Relaxed structures from a DFT study of an ordered monolayer of the aminosilane C8H21NSi (O-H* + R-SiMe2(NMe2) → O-SiMe2R* + HNMe2, R = butyl) on α-quartz SiO2(0001) with 9.7 geminal silanols per nm²

They can include metastable forms, forms that only their symmetry keeps from distorting, and reference structures, such as a clean host or a free molecule. Many lattices were held, and may come from another functional. Learned potentials proposed many of the starting structures, and made any amorphous part.

A slab (12 C, 48 H, 60 O and 27 Si atoms), relaxed in rev-vdW-DF2 with the first 40 atoms held:
147
Lattice="6.4392 -11.153 0 8.2789 1.5933 0 0 0 36" pbc="T T F"
H 6.443 -10.45 1.009
O 6.738 -9.525 1
H 10.122 -7.263 1.009
O 10.417 -6.338 1
H 5.523 -5.67 1.009
O 5.818 -4.745 1
H 9.203 -2.483 1.009
O 9.497 -1.558 1
H 4.603 -0.89 1.009
O 4.898 0.035 1
H 8.474 -9.554 1.192
H 12.153 -6.367 1.192
H 7.554 -4.774 1.192
H 2.955 -3.181 1.192
H 6.634 0.006 1.192
O 9.381 -9.286 1.441
O 4.781 -7.693 1.441
O 8.461 -4.506 1.441
O 3.861 -2.913 1.441
O 7.541 0.274 1.441
Si 10.546 -10.185 2.098
Si 5.946 -8.591 2.098
Si 9.626 -5.405 2.098
Si 5.026 -3.812 2.098
Si 8.706 -0.625 2.098
O 11.517 -9.046 2.697
O 6.917 -7.453 2.697
O 10.597 -4.266 2.697
O 5.997 -2.673 2.697
O 1.398 -1.08 2.697
O 5.57 -9.615 3.291
O 9.25 -6.429 3.291
O 4.65 -4.835 3.291
O 8.33 -1.649 3.291
O 3.73 -0.056 3.291
Si 12.584 -8.82 3.89
Si 7.984 -7.227 3.89
Si 3.385 -5.634 3.89
Si 7.064 -2.447 3.89
Si 2.465 -0.854 3.89
O 8.5 -8.651 4.474
O 12.109 -5.485 4.483
O 7.538 -3.874 4.503
O 2.952 -2.279 4.503
O 6.634 0.907 4.496
O 11.886 -8.007 5.12
O 7.283 -6.41 5.106
O 11 -3.218 5.126
O 6.367 -1.612 5.115
O 1.794 -0.026 5.12
Si 8.199 -9.667 5.711
Si 11.823 -6.5 5.725
Si 7.241 -4.911 5.726
Si 2.678 -3.309 5.736
Si 6.343 -0.107 5.736
O 6.709 -9.443 6.324
O 10.364 -6.312 6.424
O 5.766 -4.71 6.384
O 9.479 -1.541 6.397
O 4.911 0.163 6.46
O 9.309 -9.409 6.875
O 4.686 -7.823 6.854
O 8.361 -4.674 6.882
O 3.806 -3.06 6.893
O 7.489 0.112 6.875
Si 6.032 -8.492 7.461
Si 8.787 -0.601 7.53
Si 10.615 -10.058 7.588
Si 9.645 -5.39 7.565
Si 5.097 -3.799 7.555
O 7.098 -7.371 7.943
O 1.604 -1.109 8.032
O 10.703 -4.26 8.066
O 6.219 -2.765 8.111
O 11.643 -8.931 8.163
O 5.647 -9.35 8.788
O 9.206 -6.193 8.912
O 4.633 -4.654 8.858
O 8.348 -1.452 8.857
O 3.73 0.202 8.875
Si 7.97 -7.189 9.334
Si 2.499 -0.747 9.347
Si 12.706 -8.661 9.375
Si 3.356 -5.524 9.359
Si 7.036 -2.245 9.419
O 8.729 -8.509 9.891
O 3.316 -1.985 10.046
O 7.045 1.175 9.957
O 4.063 -6.788 10.103
H 6.564 0.311 10.126
H 8.264 -9.32 10.206
H 11.965 -6.1 10.25
H 5.065 -1.423 10.194
O 6.036 -1.212 10.237
H 6.009 -6.555 10.262
H 2.915 -2.87 10.262
H 0.542 -0.138 10.286
H 9.775 -3.1 10.372
O 10.752 -2.976 10.387
O 1.515 0.037 10.406
O 6.974 -6.537 10.456
O 7.616 -3.336 10.479
O 11.986 -7.847 10.603
H 6.199 -8.681 11.769
H 8.994 -0.863 11.829
H 5.29 -5.081 11.936
H 4.762 -3.372 11.907
Si 7.251 -3.546 12.137
H 8.36 -5.75 12.203
H 6.363 -10.371 12.256
Si 12.283 -8.02 12.28
C 5.473 -4.082 12.359
H 5.683 0.637 12.355
H 10.523 -9.741 12.518
C 5.858 -9.425 12.517
H 9.496 -4.452 12.68
H 2.59 -0.825 12.729
C 11.584 -9.672 12.812
H 11.723 -5.642 12.787
C 8.46 -4.812 12.766
C 8.942 -1.304 12.844
H 10.292 -6.7 12.926
H 9.729 -2.082 12.874
H 6.76 -1.207 12.856
C 11.371 -6.632 13.122
C 7.56 -1.937 13.065
H 8.098 -7.961 13.178
H 5.244 -4.128 13.438
H 8.357 -9.656 13.593
C 2.45 -1.302 13.712
H 8.27 -5.025 13.832
H 3.177 -2.129 13.788
H 8.579 0.608 13.797
H 11.639 -9.792 13.907
C 6.338 -8.967 13.903
C 7.851 -8.734 13.929
C 9.3 -0.227 13.873
H 7.452 -2.203 14.137
H 5.825 -8.032 14.196
H 11.518 -6.689 14.213
H 2.704 -0.563 14.488
H 6.07 -9.719 14.672
H 9.17 -0.653 14.886
C 8.378 -8.324 15.302
H 9.467 -8.16 15.285
H 7.906 -7.389 15.647
H 8.167 -9.1 16.056

A slab (12 C, 48 H, 60 O and 27 Si atoms), relaxed in rev-vdW-DF2 with the first 40 atoms held:
147
Lattice="6.4392 -11.153 0 8.2789 1.5933 0 0 0 36" pbc="T T F"
H 6.443 -10.45 1.009
O 6.738 -9.525 1
H 10.122 -7.263 1.009
O 10.417 -6.338 1
H 5.523 -5.67 1.009
O 5.818 -4.745 1
H 9.203 -2.483 1.009
O 9.497 -1.558 1
H 4.603 -0.89 1.009
O 4.898 0.035 1
H 8.474 -9.554 1.192
H 12.153 -6.367 1.192
H 7.554 -4.774 1.192
H 2.955 -3.181 1.192
H 6.634 0.006 1.192
O 9.381 -9.286 1.441
O 4.781 -7.693 1.441
O 8.461 -4.506 1.441
O 3.861 -2.913 1.441
O 7.541 0.274 1.441
Si 10.546 -10.185 2.098
Si 5.946 -8.591 2.098
Si 9.626 -5.405 2.098
Si 5.026 -3.812 2.098
Si 8.706 -0.625 2.098
O 11.517 -9.046 2.697
O 6.917 -7.453 2.697
O 10.597 -4.266 2.697
O 5.997 -2.673 2.697
O 1.398 -1.08 2.697
O 5.57 -9.615 3.291
O 9.25 -6.429 3.291
O 4.65 -4.835 3.291
O 8.33 -1.649 3.291
O 3.73 -0.056 3.291
Si 12.584 -8.82 3.89
Si 7.984 -7.227 3.89
Si 3.385 -5.634 3.89
Si 7.064 -2.447 3.89
Si 2.465 -0.854 3.89
O 8.519 -8.638 4.499
O 12.145 -5.476 4.481
O 7.503 -3.871 4.538
O 2.955 -2.293 4.456
O 6.623 0.902 4.488
O 11.886 -8.012 5.116
O 7.266 -6.403 5.105
O 10.999 -3.218 5.126
O 6.355 -1.608 5.108
O 1.812 -0.029 5.125
Si 8.205 -9.672 5.722
Si 11.838 -6.503 5.708
Si 2.672 -3.296 5.704
Si 6.324 -0.105 5.732
Si 7.218 -4.916 5.759
O 6.698 -9.449 6.281
O 10.355 -6.299 6.342
O 9.475 -1.497 6.351
O 5.769 -4.718 6.494
O 4.895 0.173 6.461
O 3.808 -2.999 6.838
O 9.28 -9.444 6.932
O 4.677 -7.873 6.87
O 8.358 -4.688 6.9
O 7.467 0.125 6.866
Si 6.016 -8.568 7.468
Si 9.678 -5.399 7.519
Si 8.78 -0.575 7.501
Si 10.589 -10.116 7.631
Si 5.061 -3.721 7.576
O 7.089 -7.467 7.986
O 10.761 -4.286 8.001
O 1.559 -1.046 8
O 6.148 -2.653 8.137
O 11.569 -8.981 8.275
O 5.661 -9.523 8.732
O 9.293 -6.291 8.828
O 8.378 -1.458 8.804
O 4.454 -4.432 8.927
O 3.724 0.09 8.892
Si 7.996 -7.159 9.316
Si 3.397 -5.628 9.332
Si 12.705 -8.735 9.422
Si 7.174 -2.379 9.386
Si 2.42 -0.769 9.364
O 4.424 -6.842 9.73
H 3.38 -2.813 9.779
O 7.927 -3.681 10.017
O 6.98 1.076 10.023
O 8.571 -8.424 10.129
H 12.365 -6.113 10.084
H 7.508 -4.587 10.141
H 8.177 -9.331 10.218
H 6.086 -6.349 10.164
O 2.865 -2.094 10.192
H 6.565 0.195 10.213
O 7.06 -6.161 10.263
H 9.758 -3.567 10.433
H 0.534 -0.125 10.381
O 1.491 0.136 10.385
O 6.357 -1.547 10.543
O 12.144 -7.774 10.628
O 10.735 -3.62 10.59
H 5.784 -4.411 11.711
H 4.155 -3.677 11.795
H 4.214 -0.196 11.852
H 9.51 -6.385 12.179
C 5.17 -3.654 12.218
Si 5.936 -1.95 12.15
Si 12.271 -7.673 12.327
H 10.099 -8.844 12.424
H 5.479 -7.257 12.37
H 12.044 -5.16 12.413
H 6.337 -10.085 12.514
C 4.705 -0.65 12.732
H 7.05 1.294 12.687
C 4.482 -7.513 12.76
H 8.204 -2.725 12.839
C 13.642 -8.799 12.931
C 10.587 -8.072 13.045
H 8.072 -0.953 12.957
H 7.747 -7.825 13.137
H 7.359 -5.318 13.141
C 7.533 -1.9 13.129
C 9.672 -6.845 13.173
H 3.04 -1.981 13.151
H 5.249 0.167 13.24
H 5.089 -3.965 13.273
H 2.178 0.35 13.393
C 3.633 -1.216 13.683
C 8.314 -7.152 13.806
H 10.172 -6.071 13.784
H 4.535 -7.441 13.861
H 13.715 -8.711 14.029
H 10.734 -8.523 14.045
C 7.521 -5.875 14.076
H 7.339 -1.986 14.211
C 2.687 -0.149 14.238
H 6.535 -6.081 14.519
H 4.118 -1.736 14.533
H 9.718 -10.52 14.746
H 8.47 -7.709 14.749
H 1.034 -1.489 14.722
H 8.07 -5.213 14.767
C 1.656 -0.721 15.209
H 0.984 0.062 15.593
H 2.149 -1.193 16.075
